Relaxed structures: P63/mmc Ta2AlC(0001) on P63/mmc GaSe(0001)

13 cells of Ta2AlC(0001) on 9 of GaSe(0001), with [52-70] along [11-20]; the film is strained by +1.9% and +1.9% in the plane and −1.3% along its normal. The learned potential PET-MAD placed the film on the substrate, for up to three pairs of terminations. DFT then relaxed up to 6 Å on each side of the interface, with the rest of the substrate held and the rest of the film rigid, and the same atoms of each slab alone.

The interface (26 Al, 26 C, 54 Ga, 54 Se and 52 Ta atoms), relaxed in r2SCAN+rVV10:
212
Lattice="11.2725 0 0 -5.6362 9.7623 0 0 0 50.4" pbc="T T F"
Se -0.001 2.173 7.693
Se 3.757 2.173 7.693
Se 7.514 2.173 7.693
Se -1.88 5.427 7.693
Se 1.878 5.427 7.693
Se 5.635 5.427 7.693
Se -3.759 8.681 7.693
Se -0.001 8.681 7.693
Se 3.756 8.681 7.693
Ga 1.877 1.087 8.856
Ga 5.634 1.087 8.856
Ga 9.392 1.087 8.856
Ga -0.002 4.341 8.856
Ga 3.755 4.341 8.856
Ga 7.513 4.341 8.856
Ga -1.881 7.596 8.856
Ga 1.877 7.596 8.856
Ga 5.634 7.596 8.856
Ga 1.88 1.085 11.297
Ga 5.637 1.085 11.297
Ga 9.395 1.085 11.297
Ga 0.001 4.339 11.297
Ga 3.759 4.339 11.297
Ga 7.516 4.339 11.297
Ga -1.878 7.593 11.297
Ga 1.88 7.593 11.297
Ga 5.637 7.593 11.297
Se 0 2.169 12.458
Se 3.758 2.169 12.458
Se 7.515 2.169 12.458
Se -1.879 5.423 12.458
Se 1.879 5.423 12.458
Se 5.636 5.423 12.458
Se -3.757 8.678 12.458
Se 0 8.678 12.458
Se 3.758 8.678 12.458
Se 1.879 1.085 15.718
Se 5.636 1.085 15.718
Se 9.394 1.085 15.718
Se 0 4.339 15.718
Se 3.758 4.339 15.718
Se 7.515 4.339 15.718
Se -1.879 7.593 15.718
Se 1.879 7.593 15.718
Se 5.636 7.593 15.718
Ga 0 2.169 16.877
Ga 3.758 2.169 16.877
Ga 7.515 2.169 16.877
Ga -1.879 5.423 16.877
Ga 1.879 5.423 16.877
Ga 5.636 5.423 16.877
Ga -3.757 8.678 16.877
Ga 0 8.678 16.877
Ga 3.758 8.678 16.877
Ga 0 2.169 19.31
Ga 3.758 2.169 19.31
Ga 7.515 2.169 19.31
Ga -1.879 5.423 19.31
Ga 1.879 5.423 19.31
Ga 5.636 5.423 19.31
Ga -3.757 8.678 19.31
Ga 0 8.678 19.31
Ga 3.758 8.678 19.31
Se 1.879 1.085 20.47
Se 5.636 1.085 20.47
Se 9.394 1.085 20.47
Se 0 4.339 20.47
Se 3.758 4.339 20.47
Se 7.515 4.339 20.47
Se -1.879 7.593 20.47
Se 1.879 7.593 20.47
Se 5.636 7.593 20.47
Se 0 2.169 23.729
Se 3.758 2.169 23.729
Se 7.515 2.169 23.729
Se -1.879 5.423 23.729
Se 1.879 5.423 23.729
Se 5.636 5.423 23.729
Se -3.757 8.678 23.729
Se 0 8.678 23.729
Se 3.758 8.678 23.729
Ga 7.548 4.339 24.846
Ga 1.9 1.048 24.882
Ga 5.645 1.073 24.899
Ga -0.018 4.36 24.868
Ga 3.78 4.391 24.913
Ga 1.866 7.546 24.943
Ga -1.857 7.58 24.915
Ga 5.613 7.634 24.919
Ga 9.392 1.136 24.965
Ga 5.447 2.324 27.036
Ga 1.336 1.913 27.064
Ga -2.792 6.695 27.099
Ga 3.138 3.799 27.226
Ga -0.164 3.864 27.231
Ga 6.915 4.42 27.194
Ga 5.733 6.642 27.196
Ga 8.514 0.354 27.257
Ga 1.728 7.792 27.495
Se -2.19 4.553 28.526
Se 1.4 5.247 28.519
Se -0.175 8.38 29.12
Se 6.808 1.704 29.193
Se -4.201 7.926 29.232
Se 10.204 0.834 29.282
Se 4.623 4.138 29.34
Se 3.73 7.369 29.315
Se 2.207 1.48 29.355
Ta 5.496 0.403 31.102
Ta 5.027 8.696 31.131
Ta 8.486 1.213 31.2
Ta 0.291 1.992 31.185
Ta 3.35 2.753 31.235
Ta 6.35 3.442 31.157
Ta -1.917 4.27 31.174
Ta 1.096 4.961 31.174
Ta -1.005 7.19 31.232
Ta 1.953 7.943 31.202
Ta -3.162 9.45 31.214
Ta 4.154 5.709 31.284
Ta 7.251 6.426 31.286
C 0.728 0.211 32.334
C 3.772 0.97 32.368
C 6.744 1.701 32.399
C 9.782 2.478 32.35
C 1.598 3.237 32.388
C 7.655 4.673 32.439
C -0.595 5.435 32.417
C 2.406 6.218 32.398
C 5.494 6.954 32.399
C -2.76 7.687 32.417
C 0.24 8.461 32.419
C 3.278 9.208 32.35
C 4.643 3.945 32.471
Ta 10.249 0.691 33.577
Ta 2.019 1.455 33.615
Ta 5.044 2.194 33.644
Ta 8.076 2.945 33.632
Ta -0.169 3.684 33.605
Ta 2.857 4.471 33.647
Ta 0.698 6.712 33.64
Ta 3.74 7.491 33.621
Ta -4.51 8.229 33.624
Ta -1.481 8.982 33.629
Ta 1.556 9.717 33.615
Ta 5.918 5.206 33.663
Ta -2.328 5.942 33.668
Al 5.474 0.452 35.836
Al 8.509 1.203 35.836
Al 0.271 1.954 35.836
Al 3.306 2.705 35.836
Al 6.341 3.456 35.836
Al -1.897 4.207 35.836
Al 1.138 4.957 35.836
Al 4.173 5.708 35.836
Al 7.208 6.459 35.836
Al -1.03 7.21 35.836
Al 2.005 7.961 35.836
Al 5.04 8.712 35.836
Al -3.197 9.463 35.836
Ta 10.243 0.701 38.039
Ta 2.006 1.452 38.039
Ta 5.041 2.203 38.039
Ta 8.076 2.954 38.039
Ta -0.162 3.705 38.039
Ta 2.873 4.456 38.039
Ta 5.908 5.207 38.039
Ta -2.33 5.958 38.039
Ta 0.705 6.709 38.039
Ta 3.74 7.46 38.039
Ta -4.497 8.211 38.039
Ta -1.463 8.962 38.039
Ta 1.572 9.713 38.039
C 0.706 0.201 39.278
C 3.741 0.952 39.278
C 6.776 1.703 39.278
C 9.811 2.454 39.278
C 1.574 3.205 39.278
C 4.608 3.956 39.278
C 7.643 4.707 39.278
C -0.594 5.458 39.278
C 2.441 6.209 39.278
C 5.476 6.96 39.278
C -2.762 7.711 39.278
C 0.273 8.462 39.278
C 3.308 9.213 39.278
Ta 5.475 0.45 40.505
Ta 8.51 1.201 40.505
Ta 0.272 1.952 40.505
Ta 3.307 2.703 40.505
Ta 6.342 3.454 40.505
Ta -1.896 4.205 40.505
Ta 1.139 4.955 40.505
Ta 4.174 5.706 40.505
Ta 7.209 6.457 40.505
Ta -1.029 7.208 40.505
Ta 2.006 7.959 40.505
Ta 5.041 8.71 40.505
Ta -3.196 9.461 40.505
Al 10.252 0.703 42.702
Al 2.015 1.454 42.702
Al 5.05 2.205 42.702
Al 8.085 2.956 42.702
Al -0.153 3.707 42.702
Al 2.882 4.458 42.702
Al 5.917 5.209 42.702
Al -2.321 5.96 42.702
Al 0.714 6.711 42.702
Al 3.749 7.462 42.702
Al -4.489 8.213 42.702
Al -1.454 8.964 42.702
Al 1.581 9.714 42.702

The strained slab of P63/mmc Ta2AlC(0001) alone (26 Al, 26 C and 52 Ta atoms), relaxed in r2SCAN+rVV10:
104
Lattice="11.2725 0 0 -5.6362 9.7623 0 0 0 25.6" pbc="T T F"
Ta 5.409 0.452 7.082
Ta 8.444 1.203 7.082
Ta 0.206 1.954 7.082
Ta 3.241 2.705 7.082
Ta 6.276 3.456 7.082
Ta -1.962 4.207 7.082
Ta 1.073 4.958 7.082
Ta 4.108 5.708 7.082
Ta 7.143 6.459 7.082
Ta -1.095 7.21 7.082
Ta 1.94 7.961 7.082
Ta 4.975 8.712 7.082
Ta -3.263 9.463 7.082
C 0.631 0.207 8.239
C 3.666 0.958 8.239
C 6.701 1.709 8.239
C 9.736 2.46 8.239
C 1.498 3.211 8.239
C 4.533 3.962 8.239
C 7.568 4.713 8.239
C -0.669 5.464 8.239
C 2.365 6.215 8.239
C 5.4 6.965 8.239
C -2.837 7.716 8.239
C 0.198 8.467 8.239
C 3.233 9.218 8.239
Ta 10.162 0.712 9.487
Ta 1.924 1.463 9.487
Ta 4.959 2.214 9.487
Ta 7.994 2.965 9.487
Ta -0.244 3.716 9.487
Ta 2.791 4.467 9.487
Ta 5.826 5.218 9.487
Ta -2.412 5.969 9.487
Ta 0.623 6.72 9.487
Ta 3.658 7.471 9.487
Ta -4.579 8.222 9.487
Ta -1.544 8.973 9.487
Ta 1.491 9.724 9.487
Al 5.403 0.459 11.7
Al 8.438 1.21 11.7
Al 0.2 1.961 11.7
Al 3.235 2.712 11.7
Al 6.27 3.463 11.7
Al -1.968 4.213 11.7
Al 1.067 4.964 11.7
Al 4.102 5.715 11.7
Al 7.137 6.466 11.7
Al -1.101 7.217 11.7
Al 1.934 7.968 11.7
Al 4.969 8.719 11.7
Al -3.268 9.47 11.7
Ta 10.172 0.708 13.903
Ta 1.935 1.459 13.903
Ta 4.97 2.21 13.903
Ta 8.005 2.961 13.903
Ta -0.233 3.712 13.903
Ta 2.802 4.463 13.903
Ta 5.837 5.214 13.903
Ta -2.401 5.965 13.903
Ta 0.634 6.716 13.903
Ta 3.669 7.467 13.903
Ta -4.569 8.218 13.903
Ta -1.534 8.969 13.903
Ta 1.501 9.72 13.903
C 0.635 0.208 15.142
C 3.67 0.959 15.142
C 6.705 1.71 15.142
C 9.74 2.461 15.142
C 1.503 3.212 15.142
C 4.537 3.963 15.142
C 7.572 4.714 15.142
C -0.665 5.465 15.142
C 2.37 6.216 15.142
C 5.405 6.967 15.142
C -2.833 7.718 15.142
C 0.202 8.469 15.142
C 3.237 9.22 15.142
Ta 5.404 0.457 16.368
Ta 8.439 1.208 16.368
Ta 0.201 1.959 16.368
Ta 3.236 2.71 16.368
Ta 6.271 3.461 16.368
Ta -1.967 4.212 16.368
Ta 1.068 4.963 16.368
Ta 4.103 5.713 16.368
Ta 7.138 6.464 16.368
Ta -1.1 7.215 16.368
Ta 1.935 7.966 16.368
Ta 4.97 8.717 16.368
Ta -3.268 9.468 16.368
Al 10.181 0.71 18.566
Al 1.944 1.461 18.566
Al 4.979 2.212 18.566
Al 8.014 2.963 18.566
Al -0.224 3.714 18.566
Al 2.811 4.465 18.566
Al 5.846 5.216 18.566
Al -2.392 5.967 18.566
Al 0.643 6.718 18.566
Al 3.678 7.469 18.566
Al -4.559 8.22 18.566
Al -1.525 8.971 18.566
Al 1.51 9.722 18.566

The interface (26 Al, 26 C, 54 Ga, 54 Se and 52 Ta atoms), relaxed in r2SCAN+rVV10:
212
Lattice="11.2725 0 0 -5.6362 9.7623 0 0 0 48" pbc="T T F"
Se -0.001 2.173 6.537
Se 3.757 2.173 6.537
Se 7.514 2.173 6.537
Se -1.88 5.427 6.537
Se 1.878 5.427 6.537
Se 5.635 5.427 6.537
Se -3.759 8.681 6.537
Se -0.001 8.681 6.537
Se 3.756 8.681 6.537
Ga 1.877 1.087 7.7
Ga 5.634 1.087 7.7
Ga 9.392 1.087 7.7
Ga -0.002 4.341 7.7
Ga 3.755 4.341 7.7
Ga 7.513 4.341 7.7
Ga -1.881 7.596 7.7
Ga 1.877 7.596 7.7
Ga 5.634 7.596 7.7
Ga 1.88 1.085 10.14
Ga 5.637 1.085 10.14
Ga 9.395 1.085 10.14
Ga 0.001 4.339 10.14
Ga 3.759 4.339 10.14
Ga 7.516 4.339 10.14
Ga -1.878 7.593 10.14
Ga 1.88 7.593 10.14
Ga 5.637 7.593 10.14
Se 0 2.169 11.302
Se 3.758 2.169 11.302
Se 7.515 2.169 11.302
Se -1.879 5.423 11.302
Se 1.879 5.423 11.302
Se 5.636 5.423 11.302
Se -3.757 8.678 11.302
Se 0 8.678 11.302
Se 3.758 8.678 11.302
Se 1.879 1.085 14.561
Se 5.636 1.085 14.561
Se 9.394 1.085 14.561
Se 0 4.339 14.561
Se 3.758 4.339 14.561
Se 7.515 4.339 14.561
Se -1.879 7.593 14.561
Se 1.879 7.593 14.561
Se 5.636 7.593 14.561
Ga 0 2.169 15.721
Ga 3.758 2.169 15.721
Ga 7.515 2.169 15.721
Ga -1.879 5.423 15.721
Ga 1.879 5.423 15.721
Ga 5.636 5.423 15.721
Ga -3.757 8.678 15.721
Ga 0 8.678 15.721
Ga 3.758 8.678 15.721
Ga 0 2.169 18.154
Ga 3.758 2.169 18.154
Ga 7.515 2.169 18.154
Ga -1.879 5.423 18.154
Ga 1.879 5.423 18.154
Ga 5.636 5.423 18.154
Ga -3.757 8.678 18.154
Ga 0 8.678 18.154
Ga 3.758 8.678 18.154
Se 1.879 1.085 19.314
Se 5.636 1.085 19.314
Se 9.394 1.085 19.314
Se 0 4.339 19.314
Se 3.758 4.339 19.314
Se 7.515 4.339 19.314
Se -1.879 7.593 19.314
Se 1.879 7.593 19.314
Se 5.636 7.593 19.314
Se 0 2.169 22.573
Se 3.758 2.169 22.573
Se 7.515 2.169 22.573
Se -1.879 5.423 22.573
Se 1.879 5.423 22.573
Se 5.636 5.423 22.573
Se -3.757 8.678 22.573
Se 0 8.678 22.573
Se 3.758 8.678 22.573
Ga 1.866 1.07 23.708
Ga 5.655 1.08 23.708
Ga 0.014 4.326 23.704
Ga 7.495 4.335 23.706
Ga 3.753 4.358 23.706
Ga -1.874 7.612 23.705
Ga 9.425 1.11 23.788
Ga 1.839 7.606 23.787
Ga 5.643 7.551 23.786
Ga 9.452 0.398 26.118
Ga 5.011 7.891 26.109
Ga 2.448 7.991 26.113
Ga 1.814 0.965 26.177
Ga 5.795 1.065 26.175
Ga -0.101 4.208 26.191
Ga 3.699 4.452 26.171
Ga 7.468 4.5 26.196
Ga -1.692 7.554 26.194
Se 3.772 2.166 27.274
Se 5.484 5.611 27.437
Se -0.063 1.948 27.459
Se 7.483 2.359 27.465
Se 1.752 5.291 27.458
Se -3.551 8.624 27.477
Se 0.245 8.714 27.466
Se -1.868 5.415 27.582
Se 3.789 8.692 28.902
Al 3.781 2.18 29.81
Al 6.792 2.984 29.809
Al -1.415 3.713 29.835
Al 1.579 4.391 29.806
Al 7.717 5.91 29.836
Al -0.566 6.676 29.831
Al -2.649 8.943 29.811
Al 8.899 1.099 29.869
Al 0.658 1.455 29.866
Al 4.726 5.253 29.86
Al 2.165 7.151 29.868
Al 5.938 8.066 29.861
Al 0.348 9.6 29.871
Ta 4.223 0.433 31.94
Ta 2.05 2.684 31.939
Ta 5.087 3.436 31.934
Ta 3.788 8.695 31.918
Ta 7.239 1.191 31.964
Ta -0.982 1.936 32.012
Ta 8.116 4.188 31.967
Ta -0.113 4.932 31.965
Ta 2.925 5.671 31.964
Ta 5.96 6.436 32.005
Ta -2.271 7.189 31.96
Ta 0.751 7.943 32.014
Ta -4.434 9.45 31.962
C 10.718 0.165 33.19
C 2.499 0.937 33.193
C 5.508 1.689 33.195
C 8.547 2.435 33.216
C 0.328 3.188 33.211
C 3.355 3.92 33.193
C 6.388 4.675 33.21
C -1.848 5.436 33.206
C 1.19 6.176 33.213
C 4.213 6.951 33.187
C -4.007 7.695 33.211
C -0.991 8.446 33.211
C 2.071 9.192 33.189
Ta 8.984 0.67 34.428
Ta 0.753 1.421 34.424
Ta 3.786 2.18 34.422
Ta 6.814 2.934 34.432
Ta -1.417 3.682 34.438
Ta 1.623 4.426 34.431
Ta 4.652 5.187 34.422
Ta 7.694 5.936 34.438
Ta -0.549 6.684 34.438
Ta 2.496 7.438 34.424
Ta 5.517 8.194 34.423
Ta -2.713 8.943 34.431
Ta 0.324 9.694 34.425
Al 4.221 0.425 36.618
Al 7.255 1.176 36.618
Al -0.982 1.927 36.618
Al 2.053 2.678 36.618
Al 5.088 3.429 36.618
Al 8.123 4.18 36.618
Al -0.115 4.931 36.618
Al 2.92 5.682 36.618
Al 5.955 6.433 36.618
Al -2.283 7.184 36.618
Al 0.752 7.935 36.618
Al 3.787 8.686 36.618
Al -4.451 9.437 36.618
Ta 8.992 0.678 38.814
Ta 0.754 1.429 38.814
Ta 3.789 2.18 38.814
Ta 6.824 2.931 38.814
Ta -1.413 3.682 38.814
Ta 1.621 4.433 38.814
Ta 4.656 5.184 38.814
Ta 7.691 5.935 38.814
Ta -0.546 6.686 38.814
Ta 2.489 7.437 38.814
Ta 5.523 8.188 38.814
Ta -2.714 8.939 38.814
Ta 0.321 9.69 38.814
C 10.727 0.178 40.027
C 2.489 0.929 40.027
C 5.524 1.68 40.027
C 8.559 2.431 40.027
C 0.322 3.182 40.027
C 3.356 3.933 40.027
C 6.391 4.684 40.027
C -1.846 5.435 40.027
C 1.189 6.186 40.027
C 4.223 6.937 40.027
C -4.014 7.688 40.027
C -0.979 8.439 40.027
C 2.056 9.19 40.027
Ta 4.222 0.429 41.283
Ta 7.257 1.18 41.283
Ta -0.981 1.931 41.283
Ta 2.054 2.682 41.283
Ta 5.089 3.433 41.283
Ta 8.124 4.184 41.283
Ta -0.113 4.934 41.283
Ta 2.922 5.685 41.283
Ta 5.956 6.436 41.283
Ta -2.281 7.187 41.283
Ta 0.754 7.938 41.283
Ta 3.789 8.689 41.283
Ta -4.449 9.44 41.283

The strained slab of P63/mmc Ta2AlC(0001) alone (26 Al, 26 C and 52 Ta atoms), relaxed in r2SCAN+rVV10:
104
Lattice="11.2725 0 0 -5.6362 9.7623 0 0 0 25.6" pbc="T T F"
Al 9.002 0.677 7.032
Al 0.764 1.428 7.032
Al 3.799 2.18 7.032
Al 6.833 2.931 7.032
Al -1.404 3.681 7.032
Al 1.631 4.432 7.032
Al 4.665 5.183 7.032
Al 7.7 5.934 7.032
Al -0.537 6.685 7.032
Al 2.497 7.436 7.032
Al 5.532 8.187 7.032
Al -2.705 8.938 7.032
Al 0.33 9.69 7.032
Ta 4.229 0.431 9.23
Ta 7.265 1.182 9.23
Ta -0.973 1.933 9.23
Ta 2.062 2.684 9.23
Ta 5.097 3.435 9.23
Ta 8.132 4.185 9.23
Ta -0.106 4.937 9.23
Ta 2.929 5.688 9.23
Ta 5.964 6.438 9.23
Ta -2.274 7.19 9.23
Ta 0.761 7.941 9.23
Ta 3.796 8.691 9.23
Ta -4.442 9.442 9.231
C 10.734 0.179 10.457
C 2.496 0.93 10.457
C 5.531 1.681 10.457
C 8.566 2.432 10.457
C 0.328 3.183 10.457
C 3.363 3.934 10.457
C 6.398 4.684 10.457
C -1.839 5.435 10.457
C 1.195 6.186 10.457
C 4.23 6.937 10.457
C -4.007 7.688 10.457
C -0.973 8.439 10.457
C 2.062 9.19 10.457
Ta 8.999 0.68 11.694
Ta 0.762 1.431 11.695
Ta 3.796 2.182 11.695
Ta 6.831 2.933 11.695
Ta -1.407 3.684 11.695
Ta 1.628 4.434 11.695
Ta 4.663 5.185 11.695
Ta 7.698 5.936 11.695
Ta -0.54 6.687 11.695
Ta 2.495 7.438 11.695
Ta 5.531 8.19 11.695
Ta -2.707 8.941 11.695
Ta 0.327 9.691 11.695
Al 4.225 0.426 13.904
Al 7.26 1.177 13.904
Al -0.977 1.927 13.904
Al 2.058 2.678 13.904
Al 5.093 3.429 13.904
Al 8.127 4.18 13.904
Al -0.11 4.931 13.904
Al 2.925 5.682 13.904
Al 5.96 6.433 13.904
Al -2.278 7.184 13.904
Al 0.757 7.935 13.904
Al 3.792 8.686 13.904
Al -4.446 9.437 13.904
Ta 8.997 0.678 16.1
Ta 0.759 1.429 16.1
Ta 3.794 2.18 16.1
Ta 6.829 2.931 16.1
Ta -1.409 3.682 16.1
Ta 1.626 4.433 16.1
Ta 4.661 5.184 16.1
Ta 7.696 5.935 16.1
Ta -0.542 6.686 16.1
Ta 2.493 7.437 16.1
Ta 5.528 8.188 16.1
Ta -2.709 8.939 16.1
Ta 0.326 9.69 16.1
C 10.732 0.178 17.313
C 2.494 0.929 17.313
C 5.529 1.68 17.313
C 8.564 2.431 17.313
C 0.326 3.182 17.313
C 3.361 3.933 17.313
C 6.396 4.684 17.313
C -1.841 5.435 17.313
C 1.194 6.186 17.313
C 4.228 6.937 17.313
C -4.009 7.688 17.313
C -0.974 8.439 17.313
C 2.061 9.19 17.313
Ta 4.227 0.429 18.569
Ta 7.262 1.18 18.569
Ta -0.976 1.931 18.569
Ta 2.059 2.682 18.569
Ta 5.094 3.433 18.569
Ta 8.129 4.184 18.569
Ta -0.108 4.935 18.569
Ta 2.926 5.685 18.569
Ta 5.961 6.436 18.569
Ta -2.276 7.187 18.569
Ta 0.759 7.938 18.569
Ta 3.793 8.689 18.569
Ta -4.444 9.44 18.569
